Relaxed surfaces of K4ZrSe4 (P42/nmc)

Miller indices refer to the conventional cell with roughly a = 9.3 Å, c = 7.5 Å. A slab's termination, or an adsorbate's site, needn't be the most stable one. Unless it was free, the lattice is the bulk crystal's, which may come from another functional.

A (110) slab (24 K, 24 Se and 6 Zr atoms), relaxed in r2SCAN+rVV10 with the first 18 atoms held:
54
Lattice="7.3202 0 0 0 12.9899 0 0 0 32.1441" pbc="T T F"
K 6.552 1.45 14.275
K 4.428 5.045 14.275
K 0.768 7.945 14.275
K 2.892 11.54 14.275
Se 3.303 1.798 14.623
Se 0.357 4.697 14.623
Se 4.017 8.293 14.623
Se 6.963 11.192 14.623
Zr 1.83 3.247 16.072
Zr 5.49 9.742 16.072
Se 0.357 1.798 17.521
Se 3.303 4.697 17.521
Se 6.963 8.293 17.521
Se 4.017 11.192 17.521
K 4.428 1.45 17.869
K 6.552 5.045 17.869
K 2.892 7.945 17.869
K 0.768 11.54 17.869
K 0.744 1.279 7.857
K 2.916 5.215 7.857
K 6.576 7.774 7.857
K 4.404 11.71 7.857
Se 3.922 1.926 8.088
Se 7.058 4.569 8.088
Se 3.398 8.421 8.088
Se 0.262 11.064 8.088
Zr 5.49 3.247 9.55
Zr 1.83 9.742 9.55
Se 6.894 1.727 11.012
Se 4.086 4.768 11.012
Se 0.426 8.222 11.012
Se 3.234 11.263 11.012
K 2.882 1.509 11.384
K 0.778 4.986 11.384
K 4.438 8.004 11.384
K 6.542 11.481 11.384
K 0.778 1.509 20.76
K 2.882 4.986 20.76
K 6.542 8.004 20.76
K 4.438 11.481 20.76
Se 4.086 1.727 21.132
Se 6.894 4.768 21.132
Se 3.234 8.222 21.132
Se 0.426 11.263 21.132
Zr 5.49 3.247 22.595
Zr 1.83 9.742 22.595
Se 7.058 1.926 24.056
Se 3.922 4.569 24.056
Se 0.262 8.421 24.056
Se 3.398 11.064 24.056
K 2.916 1.279 24.287
K 0.744 5.215 24.287
K 4.404 7.774 24.287
K 6.576 11.71 24.287
